Relaxed structures: Fm-3m Pt(111) on P6/mmm NbB2(0001)

9 cells of Pt(111) on 7 of NbB2(0001), with [1-10] along [5-4-10]; the film is strained by −1.8% and −1.8% in the plane and +2.6% along its normal. The learned potential PET-MAD placed the film on the substrate, for up to three pairs of terminations. DFT then relaxed up to 6 Å on each side of the interface, with the rest of the substrate held and the rest of the film rigid, and the same atoms of each slab alone.

The interface (B56Nb28Pt54), relaxed in r2SCAN+rVV10:
138
Lattice="-1.5491 8.0495 0 -6.1965 -5.3663 0 0 0 40.32" pbc="T T F"
B -6.197 -3.581 7.4
B -6.198 -1.793 7.4
B -3.1 -1.793 7.4
B -4.648 -0.898 7.4
B -1.55 -0.898 7.4
B -4.649 0.89 7.4
B -1.551 0.89 7.4
B -6.197 1.786 7.4
B -3.099 1.786 7.4
B -6.198 3.573 7.4
B -3.1 3.573 7.4
B -4.648 4.469 7.4
B -1.55 4.469 7.4
B -1.551 6.256 7.4
Nb -4.649 -2.687 9.032
Nb -6.198 -0.004 9.032
Nb -3.099 -0.003 9.032
Nb -4.649 2.68 9.032
Nb -1.55 2.68 9.032
Nb -3.099 5.363 9.032
Nb -1.55 8.046 9.032
B -6.197 -3.58 10.703
B -6.197 -1.79 10.704
B -3.099 -1.79 10.704
B -4.648 -0.896 10.703
B -1.549 -0.896 10.703
B -4.648 0.893 10.704
B -1.55 0.893 10.704
B -6.197 1.787 10.703
B -3.098 1.787 10.703
B -6.197 3.576 10.704
B -3.099 3.576 10.704
B -4.648 4.47 10.703
B -1.549 4.47 10.703
B -1.55 6.259 10.704
Nb -4.647 -2.683 12.362
Nb -6.197 0 12.362
Nb -3.098 0 12.362
Nb 0 0 12.362
Nb -4.647 2.683 12.362
Nb -1.549 2.683 12.362
Nb -3.098 5.366 12.362
B -6.197 -3.578 14.022
B -6.196 -1.789 14.022
B -3.098 -1.789 14.022
B -4.647 -0.894 14.022
B -1.549 -0.894 14.022
B -4.647 0.894 14.022
B -1.549 0.894 14.022
B -6.197 1.789 14.022
B -3.098 1.789 14.022
B -6.197 3.577 14.022
B -3.098 3.578 14.022
B -4.647 4.472 14.022
B -1.549 4.472 14.022
B -1.549 6.261 14.022
Nb -4.65 -2.688 15.677
Nb -6.198 0.007 15.672
Nb -3.099 0.004 15.679
Nb -7.74 2.683 15.663
Nb -4.652 2.689 15.677
Nb -1.547 2.68 15.68
Nb -3.098 5.367 15.68
B -6.204 -1.782 17.344
B -4.645 -0.893 17.33
B -1.55 -0.89 17.343
B -3.095 3.581 17.331
B -6.193 -3.588 17.372
B -3.1 -1.795 17.358
B -4.646 0.911 17.368
B -1.54 0.897 17.358
B -6.199 1.793 17.387
B -3.106 1.787 17.358
B -6.2 3.577 17.392
B -4.652 4.48 17.358
B -1.537 4.479 17.36
B -1.55 6.267 17.358
Nb -4.696 -2.633 18.935
Nb -6.146 -0.007 18.918
Nb -3.092 -0.024 18.912
Nb -0.032 -0.028 18.944
Nb -4.613 2.736 18.943
Nb -1.575 2.683 18.914
Nb -3.082 5.352 18.911
Pt -1.962 -1.413 21.148
Pt -4.537 -0.639 21.11
Pt -2.932 3.811 21.118
Pt -6.497 -2.397 21.177
Pt -7.211 0.313 21.209
Pt -2.419 1.216 21.165
Pt -5.438 4.679 21.231
Pt -5.077 1.979 21.306
Pt -6.029 -5.038 21.414
Pt -3.471 -1.831 23.552
Pt -6.064 -0.926 23.562
Pt -1.42 -0.034 23.625
Pt -3.981 0.834 23.581
Pt -1.911 2.652 23.577
Pt -4.491 3.512 23.611
Pt -2.467 5.317 23.582
Pt -5.516 -3.592 23.657
Pt -6.584 1.728 23.665
Pt -5.027 -2.148 25.934
Pt -2.965 -0.38 25.921
Pt -5.546 0.517 25.938
Pt -0.898 1.42 25.945
Pt -3.473 2.301 25.933
Pt -1.419 4.1 25.931
Pt -4.005 4.984 25.926
Pt -1.945 6.772 25.948
Pt -6.061 3.201 25.954
Pt -6.053 -5.113 28.246
Pt -3.987 -3.325 28.246
Pt -6.569 -2.43 28.246
Pt -1.922 -1.536 28.246
Pt -4.503 -0.642 28.246
Pt -7.085 0.253 28.246
Pt -2.438 1.147 28.246
Pt -5.02 2.042 28.246
Pt -2.954 3.83 28.246
Pt -5.535 -3.623 30.559
Pt -3.47 -1.834 30.559
Pt -6.051 -0.94 30.559
Pt -1.404 -0.045 30.559
Pt -3.986 0.849 30.559
Pt -6.568 1.744 30.559
Pt -1.92 2.638 30.559
Pt -4.502 3.532 30.559
Pt -2.437 5.321 30.559
Pt -5.018 -2.129 32.912
Pt -2.953 -0.34 32.912
Pt -5.535 0.554 32.912
Pt -0.887 1.448 32.912
Pt -3.469 2.343 32.912
Pt -6.051 3.237 32.912
Pt -1.404 4.131 32.912
Pt -3.986 5.026 32.912
Pt -1.92 6.815 32.912

The strained slab of Fm-3m Pt(111) alone (Pt54), relaxed in r2SCAN+rVV10:
54
Lattice="-1.5491 8.0495 0 -6.1965 -5.3663 0 0 0 25.6" pbc="T T F"
Pt -6.701 -2.713 7.009
Pt -4.636 -0.924 7.009
Pt -7.218 -0.03 7.009
Pt -2.57 0.865 7.009
Pt -5.152 1.759 7.009
Pt -7.734 2.653 7.009
Pt -3.087 3.548 7.009
Pt -5.669 4.442 7.009
Pt -3.603 6.231 7.009
Pt -5.617 -3.799 9.348
Pt -3.551 -2.01 9.348
Pt -6.133 -1.115 9.348
Pt -1.486 -0.221 9.348
Pt -4.068 0.673 9.348
Pt -6.65 1.568 9.348
Pt -2.002 2.462 9.348
Pt -4.584 3.356 9.348
Pt -2.519 5.145 9.348
Pt -5.055 -2.212 11.65
Pt -2.99 -0.423 11.65
Pt -5.572 0.471 11.65
Pt -0.924 1.366 11.65
Pt -3.506 2.26 11.65
Pt -6.088 3.154 11.65
Pt -1.44 4.049 11.65
Pt -4.022 4.943 11.65
Pt -1.957 6.732 11.65
Pt -6.044 -5.084 13.954
Pt -3.978 -3.295 13.954
Pt -6.56 -2.401 13.954
Pt -1.913 -1.506 13.954
Pt -4.495 -0.612 13.954
Pt -7.076 0.282 13.954
Pt -2.429 1.177 13.954
Pt -5.011 2.071 13.954
Pt -2.945 3.86 13.954
Pt -5.526 -3.593 16.267
Pt -3.461 -1.804 16.267
Pt -6.043 -0.91 16.267
Pt -1.395 -0.016 16.267
Pt -3.977 0.879 16.267
Pt -6.559 1.773 16.267
Pt -1.911 2.667 16.267
Pt -4.493 3.562 16.267
Pt -2.428 5.351 16.267
Pt -5.009 -2.099 18.62
Pt -2.944 -0.311 18.62
Pt -5.526 0.584 18.62
Pt -0.878 1.478 18.62
Pt -3.46 2.372 18.62
Pt -6.042 3.267 18.62
Pt -1.395 4.161 18.62
Pt -3.977 5.056 18.62
Pt -1.911 6.844 18.62
